Relaxed structures: Fm-3m TiN(100) on P6/mmm MgB2(10-11)

3 cells of TiN(100) on 2 of MgB2(10-11), with [011] along [1-210]; the film is strained by +2.5% and −2.3% in the plane and +0.1% along its normal. The learned potential PET-MAD placed the film on the substrate, for up to three pairs of terminations. DFT then relaxed up to 6 Å on each side of the interface, with the rest of the substrate held and the rest of the film rigid, and the same atoms of each slab alone.

The interface (24 B, 12 Mg, 18 N and 18 Ti atoms), relaxed in r2SCAN+rVV10:
72
Lattice="3.0675 0 0 0 8.7744 0 0 0 38.4" pbc="T T F"
B 0.001 2.808 7.364
B 1.535 7.195 7.364
Mg 1.53 0.82 7.494
Mg 3.063 5.207 7.494
B 1.534 3.257 7.704
B 0 7.644 7.704
B 1.534 4.335 9.277
B 0 8.723 9.277
Mg 3.066 2.359 9.717
Mg 1.532 6.746 9.717
B 1.534 0.418 9.959
B 0 4.805 9.959
B 1.534 1.482 11.389
B 0 5.869 11.389
Mg 1.532 3.953 11.755
Mg 3.066 8.34 11.755
B 0 2.023 12.083
B 1.534 6.41 12.083
B 0 3.095 13.492
B 1.534 7.483 13.492
Mg 1.534 1.171 13.809
Mg 0 5.549 13.864
B 1.534 3.656 14.225
B 0 7.985 14.158
B 0 0.277 15.572
B 1.533 4.748 15.713
Mg 0 2.812 15.866
Mg 1.534 7.115 15.947
B 1.534 0.752 16.216
B 3.067 5.263 16.473
B 1.534 1.914 17.646
Mg 0 0.02 17.868
B 3.067 2.344 18.149
B 3.067 6.191 18.069
Mg 1.533 4.212 18.178
B 1.533 6.629 18.882
Ti 3.067 2.478 20.418
Ti 3.067 5.434 20.432
N 1.533 6.937 20.412
N 1.533 3.977 20.456
N 1.533 1.016 20.572
Ti 3.067 8.42 20.704
N 3.067 2.523 22.581
Ti 1.533 3.975 22.593
N 3.067 5.426 22.555
Ti 1.533 6.85 22.627
N 3.067 8.371 22.632
Ti 1.533 1.099 22.672
Ti 3.067 2.517 24.719
N 1.533 3.982 24.72
Ti 3.067 5.446 24.702
N 1.533 6.896 24.717
Ti 3.067 8.361 24.71
N 1.533 1.061 24.755
Ti 1.532 1.051 26.837
N 0.001 2.512 26.808
Ti 1.532 3.976 26.837
N 0.001 5.437 26.808
Ti 1.532 6.9 26.837
N 0.001 8.362 26.808
N 1.535 1.05 28.936
Ti 3.067 2.512 28.917
N 1.535 3.974 28.936
Ti 3.067 5.437 28.917
N 1.535 6.899 28.936
Ti 3.067 8.361 28.917
Ti 1.535 1.049 30.916
Ti 1.535 3.974 30.916
Ti 1.535 6.899 30.916
N 0.003 2.513 31.095
N 0.003 5.438 31.095
N 0.003 8.363 31.095

The slab of P6/mmm MgB2(10-11) alone (24 B and 12 Mg atoms), relaxed in r2SCAN+rVV10:
36
Lattice="3.0675 0 0 0 8.7744 0 0 0 24" pbc="T T F"
B 0.001 2.808 6.577
B 1.535 7.195 6.577
Mg 1.53 0.82 6.706
Mg 3.063 5.207 6.706
B 1.534 3.257 6.917
B 0 7.644 6.917
B 1.534 4.335 8.49
B 0 8.723 8.49
Mg 3.066 2.359 8.93
Mg 1.532 6.746 8.93
B 1.534 0.418 9.172
B 0 4.805 9.172
B 1.534 1.482 10.601
B 0 5.869 10.601
Mg 1.532 3.953 10.967
Mg 3.066 8.34 10.967
B 0 2.023 11.295
B 1.534 6.41 11.295
B 0 3.095 12.705
B 1.534 7.483 12.705
Mg 1.534 1.164 13.045
Mg 0 5.551 13.045
B 1.534 3.623 13.406
B 0 8.011 13.406
B 3.067 0.317 14.877
B 1.533 4.704 14.877
Mg 3.067 2.758 15.098
Mg 1.533 7.146 15.098
B 1.533 0.773 15.533
B 3.067 5.16 15.533
B 1.533 1.831 17.17
B 3.067 6.218 17.171
Mg 1.533 4.258 17.31
Mg 3.067 8.646 17.31
B 3.067 2.258 17.501
B 1.533 6.644 17.5

The strained slab of Fm-3m TiN(100) alone (18 N and 18 Ti atoms), relaxed in r2SCAN+rVV10:
36
Lattice="3.0675 0 0 0 8.7744 0 0 0 24" pbc="T T F"
N 1.533 1.091 6.694
N 1.533 4.016 6.694
N 1.533 6.941 6.694
Ti 3.066 2.553 6.863
Ti 3.066 5.478 6.863
Ti 3.067 8.403 6.863
N 3.067 2.554 8.829
N 3.067 5.478 8.829
N 3.067 8.403 8.829
Ti 1.533 1.091 8.891
Ti 1.533 4.016 8.891
Ti 1.533 6.941 8.891
Ti 3.067 2.554 10.933
Ti 3.067 5.478 10.933
Ti 3.067 8.403 10.933
N 1.533 1.091 10.98
N 1.533 4.016 10.98
N 1.533 6.941 10.98
N 0.001 2.553 13.044
N 0.001 5.478 13.044
N 0.001 8.403 13.044
Ti 1.532 1.092 13.072
Ti 1.532 4.016 13.072
Ti 1.532 6.941 13.072
N 1.535 1.09 15.171
Ti 3.066 2.553 15.152
N 1.535 4.015 15.171
Ti 3.066 5.477 15.152
N 1.535 6.94 15.171
Ti 3.066 8.402 15.152
Ti 1.535 1.09 17.151
Ti 1.535 4.015 17.151
Ti 1.535 6.939 17.151
N 0.003 2.554 17.33
N 0.003 5.479 17.33
N 0.003 8.403 17.33
